Relaxed structures from a DFT study of interstitial Ge at the 30° Shockley partial in Ge (Fd-3m)

They can include metastable forms and reference structures, such as a clean host or a free molecule. Learned potentials proposed many of the starting structures, and made any amorphous part.

The defect in the perfect supercell (Ge577, charge +2), relaxed in r2SCAN:
577
Lattice="20.8635 -19.6703 0 20.8635 19.6703 0 0 0 16.0607" pbc="T T T"
Ge 20.866 -17.202 0.002
Ge 23.184 -16.389 0.001
Ge 16.226 -13.922 0.001
Ge 23.178 -13.931 0.001
Ge 18.545 -13.108 0.001
Ge 25.496 -13.116 0.002
Ge 18.542 -10.65 0.001
Ge 25.489 -10.658 0.002
Ge 11.59 -10.65 0
Ge 13.907 -9.832 0.001
Ge 20.86 -9.834 0.001
Ge 27.806 -9.841 0.004
Ge 13.908 -7.375 0
Ge 20.857 -7.376 0.001
Ge 27.785 -7.384 0.007
Ge 9.275 -6.555 0
Ge 16.225 -6.556 0
Ge 23.173 -6.557 0.002
Ge 30.096 -6.552 0.028
Ge 9.274 -4.098 0
Ge 16.225 -4.099 0.001
Ge 23.174 -4.1 0.001
Ge 30.11 -4.094 0.003
Ge 4.645 -3.276 0.001
Ge 11.591 -3.279 0
Ge 18.542 -3.28 0.001
Ge 25.491 -3.277 0.002
Ge 32.423 -3.258 0.036
Ge 4.639 -0.819 0.001
Ge 11.59 -0.822 0.001
Ge 18.543 -0.823 0.001
Ge 25.493 -0.82 0.001
Ge 32.441 -0.799 0.003
Ge 39.417 -0.799 0.008
Ge 0.012 0.01 0.001
Ge 6.957 -0.001 0.001
Ge 13.908 -0.005 0.001
Ge 20.861 -0.005 0.001
Ge 27.809 0.004 0.002
Ge 34.752 0.035 0.029
Ge 6.952 2.456 0.001
Ge 13.907 2.453 0.001
Ge 20.864 2.453 0
Ge 27.814 2.461 0
Ge 34.766 2.491 0.007
Ge 9.271 3.272 0.001
Ge 16.226 3.267 0.001
Ge 23.18 3.275 0
Ge 30.13 3.284 0.001
Ge 37.091 3.291 0.004
Ge 9.264 5.729 0.002
Ge 16.229 5.725 0.003
Ge 23.185 5.732 0
Ge 30.135 5.742 0
Ge 11.585 6.54 0.002
Ge 18.548 6.538 0.002
Ge 25.501 6.555 0
Ge 32.451 6.563 0.001
Ge 11.573 8.998 0.008
Ge 18.562 8.996 0.007
Ge 25.505 9.013 0
Ge 13.904 9.783 0.004
Ge 20.876 9.825 0.001
Ge 27.821 9.836 0
Ge 20.886 12.282 0.007
Ge 27.823 12.293 0
Ge 23.199 13.115 0.001
Ge 23.192 15.572 0.002
Ge 18.591 16.413 0.003
Ge 37.125 -4.05 0.058
Ge 13.874 12.243 0.057
Ge 16.296 13.062 0.118
Ge 19.706 -16.386 2.01
Ge 19.702 -13.928 2.009
Ge 26.654 -13.936 2.009
Ge 15.066 -13.107 2.009
Ge 22.02 -13.112 2.009
Ge 22.016 -10.655 2.009
Ge 28.965 -10.662 2.011
Ge 15.066 -10.649 2.008
Ge 10.431 -9.832 2.008
Ge 17.384 -9.832 2.009
Ge 24.333 -9.837 2.01
Ge 10.433 -7.375 2.007
Ge 17.382 -7.375 2.008
Ge 24.325 -7.379 2.011
Ge 31.273 -7.388 2.018
Ge 12.75 -6.556 2.008
Ge 19.699 -6.557 2.009
Ge 26.639 -6.556 2.017
Ge 33.584 -6.546 2.045
Ge 5.8 -4.098 2.009
Ge 12.749 -4.098 2.008
Ge 19.7 -4.1 2.008
Ge 26.645 -4.099 2.01
Ge 33.6 -4.091 2.023
Ge 8.117 -3.278 2.008
Ge 15.066 -3.28 2.008
Ge 22.017 -3.28 2.008
Ge 28.961 -3.273 2.016
Ge 35.91 -3.256 2.045
Ge 1.165 -0.815 2.01
Ge 8.114 -0.821 2.008
Ge 15.067 -0.823 2.008
Ge 22.02 -0.823 2.008
Ge 28.968 -0.815 2.009
Ge 35.934 -0.797 2.017
Ge 3.483 0.003 2.009
Ge 10.432 -0.003 2.008
Ge 17.384 -0.006 2.008
Ge 24.336 -0.001 2.009
Ge 31.283 0.011 2.016
Ge 38.254 0.013 2.015
Ge 3.477 2.461 2.009
Ge 10.429 2.454 2.009
Ge 17.386 2.452 2.009
Ge 24.339 2.456 2.008
Ge 31.29 2.469 2.009
Ge 38.25 2.471 2.01
Ge 5.795 3.277 2.009
Ge 12.748 3.27 2.009
Ge 19.705 3.268 2.008
Ge 26.655 3.279 2.008
Ge 33.605 3.295 2.016
Ge 12.746 5.728 2.011
Ge 19.71 5.726 2.01
Ge 26.66 5.737 2.007
Ge 33.61 5.751 2.01
Ge 15.067 6.538 2.011
Ge 22.026 6.549 2.008
Ge 8.109 6.551 2.01
Ge 28.976 6.559 2.008
Ge 15.069 8.996 2.022
Ge 22.032 9.007 2.01
Ge 28.979 9.016 2.007
Ge 10.421 9.825 2.015
Ge 17.395 9.789 2.02
Ge 24.348 9.833 2.008
Ge 24.352 12.29 2.01
Ge 19.75 13.119 2.02
Ge 26.667 13.114 2.008
Ge 19.721 15.576 2.022
Ge 22.038 16.398 2.01
Ge 17.462 12.239 2.124
Ge 20.864 -17.206 4.016
Ge 23.183 -16.39 4.016
Ge 16.225 -13.926 4.016
Ge 23.178 -13.932 4.016
Ge 18.543 -13.11 4.016
Ge 25.496 -13.115 4.016
Ge 18.541 -10.652 4.016
Ge 25.492 -10.657 4.017
Ge 11.589 -10.649 4.016
Ge 13.907 -9.832 4.016
Ge 20.859 -9.834 4.016
Ge 27.809 -9.838 4.018
Ge 13.907 -7.375 4.016
Ge 20.855 -7.377 4.017
Ge 27.804 -7.381 4.018
Ge 9.276 -6.555 4.015
Ge 16.224 -6.556 4.016
Ge 23.171 -6.557 4.018
Ge 30.12 -6.555 4.023
Ge 9.274 -4.098 4.015
Ge 16.224 -4.099 4.016
Ge 23.174 -4.1 4.016
Ge 30.124 -4.098 4.018
Ge 37.101 -4.093 4.027
Ge 4.644 -3.276 4.016
Ge 11.591 -3.279 4.016
Ge 18.542 -3.281 4.016
Ge 25.49 -3.277 4.018
Ge 32.438 -3.269 4.027
Ge 4.64 -0.818 4.016
Ge 11.59 -0.822 4.016
Ge 18.543 -0.823 4.016
Ge 25.494 -0.82 4.016
Ge 32.448 -0.811 4.018
Ge 39.414 -0.811 4.019
Ge 0.005 0.006 4.017
Ge 6.957 0 4.016
Ge 13.908 -0.005 4.016
Ge 20.861 -0.006 4.015
Ge 27.81 0.003 4.017
Ge 34.764 0.013 4.022
Ge 6.953 2.457 4.016
Ge 13.908 2.453 4.016
Ge 20.865 2.451 4.015
Ge 27.814 2.461 4.016
Ge 34.77 2.472 4.017
Ge 9.271 3.274 4.016
Ge 16.226 3.268 4.016
Ge 23.181 3.274 4.015
Ge 30.13 3.284 4.017
Ge 37.089 3.287 4.017
Ge 9.268 5.732 4.017
Ge 16.23 5.725 4.019
Ge 23.186 5.732 4.015
Ge 30.134 5.742 4.016
Ge 11.586 6.548 4.017
Ge 18.55 6.535 4.02
Ge 25.501 6.555 4.015
Ge 32.45 6.565 4.018
Ge 11.584 9.006 4.02
Ge 18.561 8.991 4.029
Ge 25.505 9.012 4.015
Ge 13.902 9.823 4.021
Ge 20.873 9.827 4.017
Ge 27.821 9.836 4.015
Ge 13.907 12.281 4.028
Ge 20.89 12.285 4.029
Ge 27.825 12.293 4.014
Ge 16.217 13.119 4.044
Ge 23.202 13.114 4.019
Ge 23.192 15.572 4.018
Ge 18.553 16.401 4.021
Ge 19.705 -16.387 6.023
Ge 19.702 -13.929 6.023
Ge 26.655 -13.935 6.023
Ge 15.065 -13.108 6.023
Ge 22.02 -13.112 6.023
Ge 15.065 -10.651 6.023
Ge 22.017 -10.655 6.023
Ge 28.969 -10.66 6.023
Ge 10.431 -9.83 6.023
Ge 17.383 -9.833 6.023
Ge 24.334 -9.836 6.024
Ge 10.433 -7.374 6.023
Ge 17.381 -7.376 6.023
Ge 24.33 -7.379 6.024
Ge 31.285 -7.382 6.023
Ge 12.75 -6.556 6.023
Ge 19.697 -6.557 6.024
Ge 26.647 -6.557 6.024
Ge 33.601 -6.554 6.024
Ge 5.802 -4.098 6.023
Ge 12.749 -4.098 6.023
Ge 19.699 -4.099 6.023
Ge 26.649 -4.099 6.024
Ge 33.609 -4.096 6.023
Ge 8.118 -3.277 6.023
Ge 15.066 -3.28 6.023
Ge 22.016 -3.28 6.024
Ge 28.964 -3.274 6.023
Ge 35.923 -3.268 6.023
Ge 1.164 -0.816 6.023
Ge 8.115 -0.82 6.023
Ge 15.067 -0.823 6.023
Ge 22.019 -0.823 6.023
Ge 28.97 -0.817 6.023
Ge 35.932 -0.81 6.023
Ge 3.482 0.003 6.023
Ge 10.432 -0.002 6.023
Ge 17.384 -0.006 6.023
Ge 24.335 -0.001 6.023
Ge 31.285 0.008 6.023
Ge 38.25 0.009 6.023
Ge 3.477 2.46 6.023
Ge 10.43 2.455 6.023
Ge 17.387 2.451 6.023
Ge 24.339 2.457 6.023
Ge 31.291 2.466 6.023
Ge 38.25 2.467 6.023
Ge 5.795 3.278 6.023
Ge 12.748 3.272 6.023
Ge 19.706 3.264 6.023
Ge 26.655 3.279 6.023
Ge 33.607 3.288 6.023
Ge 12.748 5.729 6.023
Ge 19.713 5.719 6.023
Ge 26.659 5.737 6.023
Ge 33.611 5.746 6.023
Ge 15.066 6.545 6.023
Ge 22.027 6.548 6.023
Ge 8.109 6.553 6.023
Ge 28.975 6.56 6.023
Ge 15.07 9.003 6.023
Ge 22.034 9.006 6.023
Ge 28.978 9.017 6.023
Ge 10.423 9.83 6.024
Ge 17.387 9.822 6.023
Ge 24.349 9.832 6.022
Ge 17.402 12.281 6.023
Ge 24.359 12.29 6.022
Ge 19.715 13.116 6.023
Ge 26.672 13.115 6.023
Ge 19.715 15.573 6.023
Ge 22.032 16.396 6.023
Ge 20.864 -17.206 8.03
Ge 23.183 -16.39 8.03
Ge 16.225 -13.926 8.03
Ge 23.178 -13.932 8.03
Ge 18.543 -13.11 8.03
Ge 25.496 -13.115 8.03
Ge 18.541 -10.652 8.031
Ge 25.492 -10.657 8.03
Ge 11.589 -10.649 8.03
Ge 13.907 -9.832 8.03
Ge 20.859 -9.834 8.03
Ge 27.809 -9.838 8.029
Ge 13.907 -7.374 8.031
Ge 20.855 -7.377 8.03
Ge 27.804 -7.381 8.029
Ge 9.277 -6.555 8.031
Ge 16.224 -6.556 8.031
Ge 23.171 -6.557 8.029
Ge 30.12 -6.555 8.024
Ge 9.274 -4.098 8.031
Ge 16.224 -4.099 8.031
Ge 23.174 -4.1 8.031
Ge 30.124 -4.098 8.028
Ge 37.101 -4.093 8.019
Ge 4.645 -3.276 8.03
Ge 11.592 -3.279 8.031
Ge 18.542 -3.281 8.031
Ge 25.49 -3.277 8.029
Ge 32.438 -3.268 8.02
Ge 4.64 -0.818 8.03
Ge 11.59 -0.822 8.031
Ge 18.543 -0.823 8.031
Ge 25.494 -0.82 8.03
Ge 32.449 -0.811 8.028
Ge 39.414 -0.811 8.027
Ge 0.005 0.006 8.029
Ge 6.957 0 8.03
Ge 13.908 -0.005 8.031
Ge 20.861 -0.006 8.031
Ge 27.81 0.003 8.029
Ge 34.764 0.014 8.023
Ge 6.953 2.458 8.03
Ge 13.908 2.453 8.03
Ge 20.865 2.451 8.031
Ge 27.814 2.461 8.03
Ge 34.77 2.472 8.028
Ge 9.271 3.274 8.03
Ge 16.226 3.268 8.03
Ge 23.181 3.274 8.031
Ge 30.13 3.284 8.029
Ge 37.089 3.287 8.029
Ge 9.268 5.732 8.03
Ge 16.229 5.725 8.028
Ge 23.186 5.731 8.03
Ge 30.134 5.742 8.03
Ge 11.587 6.548 8.03
Ge 18.55 6.536 8.026
Ge 25.501 6.555 8.031
Ge 32.45 6.565 8.028
Ge 11.584 9.006 8.028
Ge 18.561 8.992 8.016
Ge 25.505 9.012 8.03
Ge 13.902 9.824 8.025
Ge 20.873 9.827 8.028
Ge 27.821 9.836 8.031
Ge 13.907 12.281 8.019
Ge 20.89 12.285 8.016
Ge 27.825 12.293 8.031
Ge 16.218 13.119 8.003
Ge 23.202 13.115 8.025
Ge 23.192 15.572 8.027
Ge 18.553 16.401 8.025
Ge 17.462 12.24 9.924
Ge 19.706 -16.386 10.037
Ge 19.702 -13.928 10.038
Ge 26.654 -13.936 10.038
Ge 15.066 -13.106 10.037
Ge 22.02 -13.112 10.038
Ge 22.016 -10.655 10.038
Ge 28.966 -10.662 10.036
Ge 15.066 -10.649 10.038
Ge 10.431 -9.832 10.038
Ge 17.384 -9.832 10.038
Ge 24.334 -9.837 10.037
Ge 10.433 -7.375 10.039
Ge 17.382 -7.375 10.038
Ge 24.326 -7.379 10.036
Ge 31.274 -7.387 10.03
Ge 12.75 -6.556 10.039
Ge 19.7 -6.557 10.038
Ge 26.64 -6.556 10.031
Ge 33.585 -6.547 10.002
Ge 5.801 -4.098 10.037
Ge 12.749 -4.098 10.038
Ge 19.7 -4.099 10.039
Ge 26.646 -4.098 10.037
Ge 33.601 -4.091 10.023
Ge 8.117 -3.278 10.038
Ge 15.067 -3.28 10.039
Ge 22.017 -3.28 10.039
Ge 28.961 -3.273 10.031
Ge 35.91 -3.256 10.001
Ge 1.165 -0.815 10.035
Ge 8.114 -0.821 10.038
Ge 15.067 -0.823 10.038
Ge 22.02 -0.823 10.039
Ge 28.968 -0.815 10.037
Ge 35.934 -0.797 10.029
Ge 3.483 0.003 10.037
Ge 10.432 -0.003 10.038
Ge 17.385 -0.005 10.038
Ge 24.336 -0.001 10.038
Ge 31.284 0.011 10.03
Ge 38.254 0.013 10.031
Ge 3.478 2.461 10.037
Ge 10.429 2.454 10.038
Ge 17.387 2.452 10.038
Ge 24.34 2.456 10.039
Ge 31.29 2.469 10.037
Ge 38.251 2.471 10.036
Ge 5.795 3.277 10.038
Ge 12.748 3.27 10.038
Ge 19.705 3.269 10.038
Ge 26.656 3.279 10.038
Ge 33.605 3.295 10.03
Ge 12.746 5.728 10.036
Ge 19.71 5.726 10.036
Ge 26.66 5.737 10.038
Ge 33.61 5.751 10.036
Ge 15.067 6.538 10.036
Ge 22.026 6.549 10.038
Ge 8.109 6.551 10.037
Ge 28.976 6.559 10.038
Ge 15.069 8.997 10.024
Ge 22.032 9.007 10.035
Ge 28.979 9.016 10.038
Ge 10.421 9.826 10.032
Ge 17.396 9.79 10.026
Ge 24.348 9.833 10.037
Ge 24.352 12.29 10.035
Ge 19.75 13.119 10.025
Ge 26.667 13.114 10.038
Ge 19.721 15.576 10.024
Ge 22.039 16.398 10.035
Ge 16.296 13.064 11.93
Ge 20.866 -17.202 12.044
Ge 23.184 -16.389 12.045
Ge 16.226 -13.922 12.045
Ge 23.178 -13.931 12.045
Ge 18.545 -13.108 12.045
Ge 25.496 -13.116 12.045
Ge 18.542 -10.65 12.046
Ge 25.489 -10.658 12.045
Ge 11.59 -10.65 12.046
Ge 13.908 -9.832 12.046
Ge 20.86 -9.834 12.046
Ge 27.807 -9.841 12.043
Ge 13.908 -7.375 12.046
Ge 20.857 -7.376 12.046
Ge 27.786 -7.383 12.04
Ge 9.275 -6.555 12.046
Ge 16.225 -6.556 12.046
Ge 23.174 -6.557 12.046
Ge 30.096 -6.552 12.019
Ge 9.274 -4.098 12.046
Ge 16.225 -4.099 12.046
Ge 23.174 -4.1 12.046
Ge 30.111 -4.094 12.044
Ge 37.125 -4.05 11.988
Ge 4.645 -3.276 12.045
Ge 11.591 -3.279 12.046
Ge 18.542 -3.28 12.046
Ge 25.491 -3.277 12.045
Ge 32.423 -3.258 12.01
Ge 4.639 -0.819 12.045
Ge 11.59 -0.822 12.046
Ge 18.544 -0.823 12.046
Ge 25.494 -0.82 12.046
Ge 32.441 -0.799 12.043
Ge 39.418 -0.798 12.038
Ge 0.013 0.01 12.044
Ge 6.957 -0.001 12.046
Ge 13.908 -0.005 12.046
Ge 20.861 -0.004 12.046
Ge 27.81 0.004 12.044
Ge 34.753 0.035 12.018
Ge 6.952 2.456 12.046
Ge 13.907 2.453 12.045
Ge 20.864 2.453 12.046
Ge 27.814 2.461 12.046
Ge 34.767 2.491 12.039
Ge 9.271 3.272 12.045
Ge 16.226 3.267 12.045
Ge 23.18 3.275 12.046
Ge 30.13 3.284 12.045
Ge 37.091 3.291 12.042
Ge 9.264 5.729 12.045
Ge 16.229 5.725 12.043
Ge 23.185 5.732 12.045
Ge 30.135 5.742 12.046
Ge 11.585 6.54 12.045
Ge 18.549 6.538 12.044
Ge 25.501 6.555 12.046
Ge 32.451 6.563 12.045
Ge 11.573 8.998 12.039
Ge 18.562 8.996 12.038
Ge 25.505 9.013 12.045
Ge 13.904 9.785 12.042
Ge 20.876 9.825 12.044
Ge 27.821 9.836 12.046
Ge 13.876 12.244 11.99
Ge 20.886 12.282 12.038
Ge 27.823 12.293 12.046
Ge 23.199 13.115 12.044
Ge 23.192 15.572 12.043
Ge 18.591 16.413 12.042
Ge 19.714 -16.377 14.054
Ge 19.705 -13.921 14.054
Ge 26.649 -13.94 14.054
Ge 15.066 -13.107 14.054
Ge 22.024 -13.109 14.054
Ge 22.018 -10.652 14.054
Ge 28.95 -10.674 14.054
Ge 15.066 -10.65 14.054
Ge 10.431 -9.832 14.053
Ge 17.384 -9.833 14.054
Ge 24.335 -9.835 14.054
Ge 10.433 -7.375 14.053
Ge 17.383 -7.375 14.054
Ge 24.329 -7.378 14.054
Ge 31.149 -7.428 14.054
Ge 12.75 -6.556 14.054
Ge 19.7 -6.557 14.054
Ge 26.644 -6.556 14.054
Ge 33.472 -6.607 14.053
Ge 5.8 -4.098 14.053
Ge 12.749 -4.098 14.054
Ge 19.7 -4.099 14.054
Ge 26.646 -4.098 14.054
Ge 33.543 -4.05 14.054
Ge 8.117 -3.278 14.053
Ge 15.067 -3.28 14.054
Ge 22.017 -3.28 14.054
Ge 28.961 -3.271 14.054
Ge 35.929 -3.127 14.053
Ge 1.165 -0.814 14.053
Ge 8.114 -0.821 14.053
Ge 15.067 -0.823 14.054
Ge 22.019 -0.823 14.054
Ge 28.966 -0.814 14.054
Ge 35.931 -0.663 14.054
Ge 3.483 0.002 14.053
Ge 10.432 -0.003 14.054
Ge 17.385 -0.005 14.054
Ge 24.336 -0.001 14.054
Ge 31.282 0.011 14.054
Ge 38.283 0.035 14.053
Ge 3.476 2.459 14.054
Ge 10.429 2.454 14.054
Ge 17.387 2.452 14.054
Ge 24.339 2.457 14.054
Ge 31.29 2.47 14.053
Ge 38.257 2.49 14.053
Ge 5.794 3.274 14.054
Ge 12.748 3.268 14.054
Ge 19.704 3.269 14.054
Ge 26.655 3.279 14.053
Ge 33.606 3.291 14.053
Ge 12.745 5.726 14.054
Ge 19.71 5.727 14.053
Ge 26.66 5.737 14.053
Ge 33.611 5.748 14.053
Ge 8.103 6.541 14.054
Ge 15.067 6.532 14.053
Ge 22.026 6.549 14.053
Ge 28.976 6.559 14.053
Ge 15.068 8.989 14.053
Ge 22.033 9.007 14.053
Ge 28.979 9.017 14.053
Ge 10.41 9.792 14.054
Ge 17.392 9.783 14.053
Ge 24.348 9.833 14.053
Ge 17.455 12.243 14.053
Ge 24.351 12.29 14.053
Ge 19.754 13.123 14.053
Ge 26.666 13.114 14.053
Ge 15.065 13.94 14.057
Ge 19.727 15.579 14.053
Ge 22.044 16.399 14.053
